Relaxed structures: I41/amd Mg2NF(001) on Pa-3 ZnSe2(100)

5 cells of Mg2NF(001) on 2 of ZnSe2(100), with [2-10] along [011]; the film is strained by −4.4% and −4.4% in the plane and +4.2% along its normal. The learned potential PET-MAD placed the film on the substrate, for up to three pairs of terminations. DFT then relaxed up to 6 Å on each side of the interface, with the rest of the substrate held and the rest of the film rigid, and the same atoms of each slab alone.

The interface (40 F, 80 Mg, 40 N, 64 Se and 32 Zn atoms), relaxed in r2SCAN+rVV10:
256
Lattice="6.2798 6.2798 0 -6.2798 6.2798 0 0 0 60.48" pbc="T T F"
Se -0.696 0.822 7.515
Se -2.44 3.956 7.512
Se 3.84 3.956 7.512
Se -0.696 7.102 7.515
Zn -0.212 3.19 8.483
Zn -2.92 6.321 8.477
Zn 3.36 6.321 8.477
Zn -0.212 9.47 8.483
Se 2.442 2.524 8.802
Se -5.579 5.669 8.804
Se 0.701 5.669 8.804
Se 2.442 8.804 8.802
Se -0.703 2.444 10.792
Se -2.431 5.583 10.793
Se 3.848 5.583 10.793
Se -0.703 8.723 10.792
Zn 3.076 3.109 11.309
Zn -6.205 6.249 11.311
Zn 0.075 6.249 11.311
Zn 3.076 9.389 11.309
Se 0.694 3.829 12.095
Se -3.827 6.971 12.094
Se 2.453 6.971 12.094
Se 0.694 10.109 12.095
Se -0.683 0.683 13.849
Se -2.457 3.823 13.849
Se 3.823 3.823 13.849
Se -0.683 6.963 13.849
Zn 0 3.14 14.532
Zn -3.14 6.28 14.532
Zn 3.14 6.28 14.532
Zn 0 9.42 14.532
Se 2.457 2.457 15.215
Se -5.597 5.597 15.215
Se 0.683 5.597 15.215
Se 2.457 8.736 15.215
Se -0.683 2.457 16.989
Se -2.457 5.596 16.989
Se 3.823 5.596 16.989
Se -0.683 8.737 16.989
Zn 0 0 17.672
Zn -3.14 3.14 17.672
Zn 3.14 3.14 17.672
Zn 0 6.28 17.672
Se 0.683 3.823 18.355
Se -3.823 6.963 18.355
Se 2.457 6.963 18.355
Se 0.683 10.103 18.355
Se -0.683 0.683 20.128
Se -2.457 3.823 20.128
Se 3.823 3.823 20.128
Se -0.683 6.963 20.128
Zn 0 3.14 20.812
Zn -3.14 6.28 20.812
Zn 3.14 6.28 20.812
Zn 0 9.42 20.812
Se 2.457 2.457 21.495
Se -5.597 5.597 21.495
Se 0.683 5.597 21.495
Se 2.457 8.736 21.495
Se -0.683 2.457 23.268
Se -2.457 5.596 23.268
Se 3.823 5.596 23.268
Se -0.683 8.737 23.268
Zn 0 0 23.952
Zn -3.14 3.14 23.952
Zn 3.14 3.14 23.952
Zn 0 6.28 23.952
Se 0.683 3.823 24.635
Se -3.823 6.963 24.635
Se 2.457 6.963 24.635
Se 0.683 10.103 24.635
Se -0.667 0.668 26.431
Se -2.454 3.811 26.355
Se 3.825 3.856 26.429
Se -0.717 6.994 26.424
Zn -0.035 3.121 27.087
Zn 3.207 6.328 27.121
Zn -0.097 9.446 27.235
Zn -3.026 6.132 27.307
Se 2.421 2.44 27.713
Se 0.712 5.617 27.709
Se 2.421 8.747 27.695
Se -5.596 5.602 27.848
Se -0.481 2.408 29.615
Se -2.647 5.575 29.734
Se 3.845 5.889 29.687
Zn 3.007 3.556 29.847
Se -0.954 8.743 29.779
Zn -2.921 3.179 29.893
Zn -0.292 6.154 29.888
Zn -6.148 6.214 30.353
Se 0.783 3.959 30.922
Se 2.424 7.38 30.918
Se 0.395 10.163 31.149
Se -4.277 6.794 32.08
Mg 1.045 2.768 33.393
F -0.781 1.967 33.476
F 2.988 3.266 33.549
Mg 3.566 7.577 33.478
Mg -1.323 10.185 33.534
Mg -0.199 6.384 33.822
Mg -3.879 5.008 33.86
F 1.685 6.968 34.001
N -4.602 7.115 34.061
N 0.453 4.493 34.226
N 4.237 5.744 34.155
F -2.088 5.77 34.155
N -0.788 8.304 34.195
N 3.016 9.417 34.195
F 0.528 10.837 34.239
Mg -1.397 3.775 34.509
Mg 2.364 5.102 34.496
Mg 6.061 6.449 34.48
Mg -2.671 7.756 34.469
Mg 1.112 8.852 34.532
Mg 0.468 4.488 36.318
Mg 4.231 5.762 36.281
Mg -4.574 7.071 36.333
Mg -0.796 8.307 36.308
Mg 2.999 9.453 36.306
F -3.928 5.153 36.463
N -1.424 3.859 36.745
N 2.35 5.127 36.728
F -0.184 6.393 36.746
N 6.131 6.419 36.69
N -2.7 7.668 36.693
N 1.102 8.895 36.754
F 1.093 2.625 36.872
F 3.611 7.614 36.909
F -1.406 10.176 36.87
Mg -2.061 5.757 37.117
Mg 0.488 10.795 37.125
Mg -0.798 1.994 37.215
Mg 2.985 3.269 37.203
Mg 1.709 7.006 37.184
Mg -1.42 3.881 38.917
Mg 2.348 5.137 38.917
Mg 6.116 6.393 38.917
Mg -2.676 7.649 38.917
Mg 1.092 8.905 38.917
N -0.792 1.997 39.346
N 2.976 3.253 39.346
F 0.465 4.51 39.344
N -2.048 5.765 39.346
F 4.232 5.766 39.344
F -4.559 7.022 39.344
N 1.72 7.021 39.346
F -0.791 8.277 39.344
F 2.977 9.534 39.344
N 0.464 10.789 39.346
Mg 1.092 2.626 39.772
Mg -3.932 5.138 39.772
Mg -0.164 6.394 39.772
Mg 3.604 7.65 39.772
Mg -1.42 10.162 39.772
Mg -0.792 1.996 41.518
Mg 2.976 3.252 41.518
Mg -2.048 5.764 41.518
Mg 1.72 7.02 41.518
Mg 0.464 10.788 41.518
N 1.092 2.625 41.946
F -1.421 3.88 41.946
N -3.932 5.137 41.946
F 2.346 5.136 41.946
N -0.164 6.393 41.946
F 6.114 6.392 41.946
F -2.677 7.648 41.946
N 3.604 7.649 41.946
F 1.091 8.904 41.946
N -1.42 10.161 41.946
Mg 0.463 4.508 42.373
Mg 4.231 5.764 42.373
Mg -4.561 7.02 42.373
Mg -0.793 8.276 42.373
Mg 2.975 9.532 42.373
Mg 1.092 2.625 44.118
Mg -3.932 5.137 44.118
Mg -0.164 6.393 44.118
Mg 3.604 7.649 44.118
Mg -1.42 10.161 44.118
F -0.791 1.998 44.545
F 2.977 3.254 44.545
N 0.464 4.509 44.547
F -2.047 5.766 44.545
N 4.232 5.765 44.547
N -4.559 7.021 44.547
F 1.721 7.022 44.545
N -0.792 8.277 44.547
N 2.976 9.533 44.547
F 0.465 10.79 44.545
Mg -1.42 3.882 44.973
Mg 2.348 5.138 44.973
Mg 6.116 6.394 44.973
Mg -2.676 7.65 44.973
Mg 1.092 8.906 44.973
Mg 0.464 4.508 46.719
Mg 4.232 5.764 46.719
Mg -4.56 7.02 46.719
Mg -0.792 8.276 46.719
Mg 2.976 9.532 46.719
F 1.091 2.624 47.147
N -1.42 3.881 47.147
F -3.933 5.136 47.147
N 2.348 5.137 47.147
F -0.165 6.392 47.147
N 6.116 6.393 47.147
N -2.676 7.649 47.147
F 3.603 7.648 47.147
N 1.092 8.905 47.147
F -1.421 10.16 47.147
Mg -0.793 1.997 47.574
Mg 2.975 3.252 47.574
Mg -2.049 5.764 47.574
Mg 1.719 7.02 47.574
Mg 0.463 10.788 47.574
Mg -1.422 3.881 49.299
Mg 2.346 5.136 49.299
Mg 6.114 6.393 49.299
Mg -2.678 7.649 49.299
Mg 1.09 8.904 49.299
F 0.463 4.507 49.617
F 4.231 5.763 49.617
F -4.561 7.019 49.617
F -0.793 8.275 49.617
F 2.975 9.531 49.617
N -0.794 1.995 49.764
N 2.974 3.251 49.764
N -2.05 5.763 49.764
N 1.718 7.019 49.764
N 0.462 10.787 49.764
Mg 1.091 2.621 50.186
Mg -3.933 5.133 50.186
Mg -0.165 6.389 50.186
Mg 3.603 7.645 50.186
Mg -1.421 10.157 50.186
Mg -0.794 1.994 52.03
Mg 2.974 3.25 52.03
Mg -2.05 5.762 52.03
Mg 1.718 7.018 52.03
Mg 0.462 10.786 52.03
N 1.089 2.62 52.288
N -3.934 5.132 52.288
N -0.167 6.388 52.288
N 3.601 7.644 52.288
N -1.423 10.156 52.288
Mg 0.461 4.504 52.849
Mg 4.229 5.76 52.849
Mg -4.563 7.016 52.849
Mg -0.795 8.272 52.849
Mg 2.973 9.528 52.849
F -1.422 3.873 53.016
F 2.346 5.129 53.016
F 6.114 6.385 53.016
F -2.678 7.641 53.016
F 1.09 8.897 53.016

The strained slab of I41/amd Mg2NF(001) alone (40 F, 80 Mg and 40 N atoms), relaxed in r2SCAN+rVV10:
160
Lattice="6.2798 6.2798 0 -6.2798 6.2798 0 0 0 33.6" pbc="T T F"
F -0.795 1.987 7.041
F 2.973 3.242 7.04
F -2.051 5.755 7.038
F 1.717 7.01 7.039
F 0.461 10.779 7.044
Mg 1.089 2.614 7.197
Mg -3.934 5.127 7.197
Mg -0.167 6.382 7.196
Mg 3.601 7.638 7.196
Mg -1.423 10.15 7.197
N 0.461 4.498 7.737
N 4.229 5.755 7.737
N -4.563 7.01 7.737
N -0.795 8.266 7.737
N 2.973 9.522 7.737
Mg -1.422 3.869 8.01
Mg 2.345 5.127 8.009
Mg 6.113 6.381 8.01
Mg -2.679 7.638 8.009
Mg 1.089 8.895 8.01
Mg 0.461 4.499 9.849
Mg 4.229 5.755 9.849
Mg -4.563 7.011 9.849
Mg -0.795 8.266 9.849
Mg 2.973 9.523 9.849
N -1.423 3.871 10.259
N 2.345 5.127 10.259
N 6.113 6.383 10.259
N -2.678 7.639 10.259
N 1.089 8.895 10.259
F 1.089 2.615 10.4
F -3.934 5.127 10.4
F -0.166 6.383 10.401
F 3.602 7.639 10.401
F -1.422 10.15 10.4
Mg -0.794 1.987 10.739
Mg 2.974 3.243 10.739
Mg -2.05 5.755 10.739
Mg 1.718 7.011 10.739
Mg 0.461 10.778 10.739
Mg -1.422 3.871 12.468
Mg 2.346 5.127 12.468
Mg 6.114 6.383 12.468
Mg -2.678 7.639 12.468
Mg 1.09 8.895 12.468
N -0.793 1.987 12.896
N 2.975 3.243 12.896
F 0.463 4.5 12.895
N -2.049 5.755 12.896
F 4.231 5.756 12.895
F -4.561 7.012 12.895
N 1.718 7.011 12.896
F -0.793 8.268 12.895
F 2.975 9.524 12.895
N 0.463 10.779 12.896
Mg 1.091 2.616 13.323
Mg -3.933 5.128 13.323
Mg -0.166 6.384 13.323
Mg 3.602 7.64 13.323
Mg -1.422 10.152 13.323
Mg -0.794 1.986 15.069
Mg 2.974 3.242 15.069
Mg -2.05 5.754 15.069
Mg 1.718 7.01 15.069
Mg 0.462 10.778 15.069
N 1.09 2.615 15.497
F -1.423 3.87 15.496
N -3.934 5.127 15.497
F 2.345 5.126 15.496
N -0.166 6.383 15.497
F 6.113 6.382 15.496
F -2.679 7.638 15.496
N 3.602 7.639 15.497
F 1.089 8.894 15.496
N -1.422 10.15 15.497
Mg 0.461 4.498 15.924
Mg 4.229 5.754 15.924
Mg -4.563 7.01 15.924
Mg -0.795 8.266 15.924
Mg 2.973 9.522 15.924
Mg 1.09 2.615 17.669
Mg -3.933 5.127 17.669
Mg -0.165 6.383 17.669
Mg 3.602 7.639 17.669
Mg -1.421 10.151 17.669
F -0.793 1.988 18.096
F 2.975 3.244 18.096
N 0.463 4.499 18.097
F -2.049 5.756 18.096
N 4.231 5.755 18.097
N -4.561 7.011 18.097
F 1.719 7.012 18.096
N -0.793 8.267 18.097
N 2.974 9.523 18.097
F 0.463 10.78 18.096
Mg -1.421 3.872 18.524
Mg 2.346 5.128 18.524
Mg 6.114 6.384 18.524
Mg -2.677 7.64 18.524
Mg 1.091 8.896 18.524
Mg 0.462 4.498 20.27
Mg 4.23 5.754 20.27
Mg -4.562 7.01 20.27
Mg -0.794 8.266 20.27
Mg 2.974 9.522 20.27
F 1.089 2.614 20.697
N -1.422 3.871 20.698
F -3.935 5.126 20.697
N 2.346 5.127 20.698
F -0.167 6.382 20.697
N 6.114 6.383 20.698
N -2.678 7.639 20.698
F 3.601 7.638 20.697
N 1.09 8.895 20.698
F -1.423 10.15 20.697
Mg -0.795 1.987 21.125
Mg 2.973 3.243 21.125
Mg -2.051 5.754 21.125
Mg 1.717 7.01 21.125
Mg 0.461 10.778 21.125
Mg -1.424 3.871 22.85
Mg 2.344 5.127 22.85
Mg 6.112 6.382 22.85
Mg -2.68 7.639 22.85
Mg 1.088 8.894 22.85
F 0.461 4.497 23.168
F 4.229 5.753 23.168
F -4.563 7.009 23.168
F -0.795 8.265 23.168
F 2.973 9.521 23.168
N -0.796 1.985 23.315
N 2.972 3.241 23.315
N -2.052 5.753 23.315
N 1.716 7.009 23.315
N 0.46 10.777 23.315
Mg 1.089 2.611 23.737
Mg -3.935 5.123 23.737
Mg -0.167 6.379 23.737
Mg 3.601 7.635 23.737
Mg -1.423 10.147 23.737
Mg -0.796 1.984 25.581
Mg 2.972 3.24 25.581
Mg -2.052 5.752 25.581
Mg 1.716 7.008 25.581
Mg 0.46 10.776 25.581
N 1.088 2.61 25.838
N -3.936 5.122 25.838
N -0.168 6.378 25.838
N 3.599 7.634 25.838
N -1.424 10.146 25.838
Mg 0.459 4.494 26.399
Mg 4.227 5.75 26.399
Mg -4.564 7.006 26.399
Mg -0.797 8.262 26.399
Mg 2.971 9.518 26.399
F -1.423 3.863 26.567
F 2.345 5.119 26.567
F 6.112 6.375 26.567
F -2.679 7.631 26.567
F 1.089 8.887 26.567
